Relaxed structures from a DFT study of a free-standing (111) film of 5 cation layers cut from polar orthorhombic (Pca21) ZrO2; polar axis c, at +1.5% biaxial strain, bare

They can include metastable forms, forms that only their symmetry keeps from distorting, and reference structures, such as a clean host or a free molecule. Many lattices were held, and may come from another functional. Learned potentials proposed many of the starting structures, and made any amorphous part.

A bulk crystal (8 O and 4 Zr atoms), relaxed in r2SCAN+rVV10 with the lattice of the film's plane held:
12
Lattice="7.2826 0 0 3.6252 6.4734 0 3.6294 2.0443 2.9292" pbc="T T T"
O 4.831 2.717 0.51
O 1.688 2.15 0.562
O 7.396 5.325 0.904
Zr 3.581 1.122 1.336
Zr 5.513 4.419 1.404
Zr 9.047 4.091 1.499
O 10.772 5.206 1.557
Zr 10.985 7.393 1.604
O 7.151 2.973 2.157
O 5.571 6.55 2.226
O 8.95 7.242 2.339
O 10.291 2.728 2.637

A film (40 O and 20 Zr atoms), relaxed in r2SCAN+rVV10:
60
Lattice="7.2826 0 0 3.6252 6.4734 0 0 0 27.7" pbc="T T F"
O 4.624 6.397 7.006
O 3.549 2.24 7.062
O 8.865 5.83 7.098
O 7.035 2.538 7.511
Zr 1.77 1.551 7.84
Zr 5.188 1.365 7.87
Zr 7.368 4.606 8.081
Zr 3.474 5.078 8.063
O 9.161 3.695 8.601
O 5.318 4.351 8.615
O 3.397 0.171 8.66
O 6.602 0.21 9.106
O 4.757 2.021 9.793
O 1.585 1.468 9.904
O 7.343 4.557 10.174
O 3.464 4.555 10.551
Zr 3.538 0.436 10.743
Zr 5.448 3.716 10.733
Zr 9.023 3.386 10.848
Zr 7.315 0.29 11.037
O 7.084 2.304 11.549
O 5.51 5.843 11.506
O 5.297 0.011 11.614
O 3.04 2.108 11.898
O 8.501 4.067 12.737
O 5.22 3.576 12.801
O 7.325 0.15 13.162
O 3.457 0.098 13.668
Zr 7.164 2.523 13.708
Zr 9.073 5.78 13.725
Zr 5.353 5.471 13.805
Zr 3.664 2.322 13.887
O 5.498 1.455 14.405
O 1.656 2.033 14.491
O 3.434 4.329 14.482
O 6.681 4.164 14.848
O 4.815 6.078 15.703
O 8.906 5.622 15.776
O 3.686 2.244 16.058
O 7.099 2.136 16.532
Zr 1.825 1.342 16.597
Zr 3.51 4.54 16.618
Zr 5.346 1.09 16.764
Zr 7.318 4.403 16.861
O 9.134 3.477 17.359
O 7.065 6.407 17.371
O 5.307 4.063 17.47
O 10.288 6.191 17.801
O 1.558 1.169 18.599
O 4.81 1.706 18.626
O 7.336 4.34 19.008
Zr 5.455 3.514 19.506
O 3.409 4.141 19.509
Zr 3.494 0.175 19.625
Zr 1.678 2.936 19.603
Zr 10.759 6.433 19.754
O 7.021 2.106 20.255
O 5.367 5.551 20.258
O 8.906 6.137 20.429
O 2.873 1.745 20.694

A film (40 O and 20 Zr atoms), relaxed in r2SCAN+rVV10:
60
Lattice="7.2826 0 0 3.6252 6.4734 0 0 0 27.8" pbc="T T F"
O 8.997 5.292 6.976
O 3.583 2.448 7.204
O 4.775 6.331 7.167
O 7.22 2.524 7.578
Zr 1.863 1.546 7.939
Zr 3.428 5.057 7.989
Zr 5.259 1.862 8.173
Zr 7.5 4.579 8.164
O 3.61 0.23 8.649
O 5.369 4.038 8.603
O 9.206 3.662 8.894
O 6.486 0.196 9.103
O 1.617 1.355 9.968
O 4.715 2.083 10.074
O 7.342 4.645 10.282
Zr 3.567 0.391 10.786
O 3.507 4.588 10.752
Zr 5.491 3.808 10.921
Zr 9.04 3.339 10.997
Zr 7.291 0.252 11.087
O 7.121 2.316 11.599
O 5.537 5.859 11.647
O 5.295 0.043 11.74
O 2.977 2.054 12.041
O 5.244 3.549 12.927
O 8.469 4.088 12.853
O 7.34 0.167 13.238
Zr 7.175 2.511 13.799
Zr 9.098 5.785 13.843
O 3.464 0.092 13.859
Zr 5.358 5.476 13.941
Zr 3.667 2.291 14.007
O 5.521 1.442 14.53
O 1.65 2.051 14.629
O 3.44 4.325 14.569
O 6.656 4.131 14.978
O 4.787 6.088 15.814
O 8.915 5.596 15.89
O 3.695 2.245 16.17
Zr 1.831 1.338 16.729
O 7.095 2.128 16.701
Zr 3.507 4.525 16.719
Zr 5.348 1.07 16.891
Zr 7.318 4.38 16.982
O 9.145 3.462 17.489
O 7.061 6.395 17.474
O 5.296 4.075 17.598
O 10.277 6.163 17.929
O 1.559 1.15 18.724
O 4.792 1.7 18.742
O 7.337 4.331 19.128
Zr 5.452 3.504 19.628
Zr 3.489 0.162 19.747
Zr 1.673 2.919 19.735
O 3.402 4.128 19.674
Zr 10.755 6.409 19.879
O 7.014 2.096 20.372
O 5.369 5.536 20.38
O 8.9 6.136 20.554
O 2.86 1.721 20.824
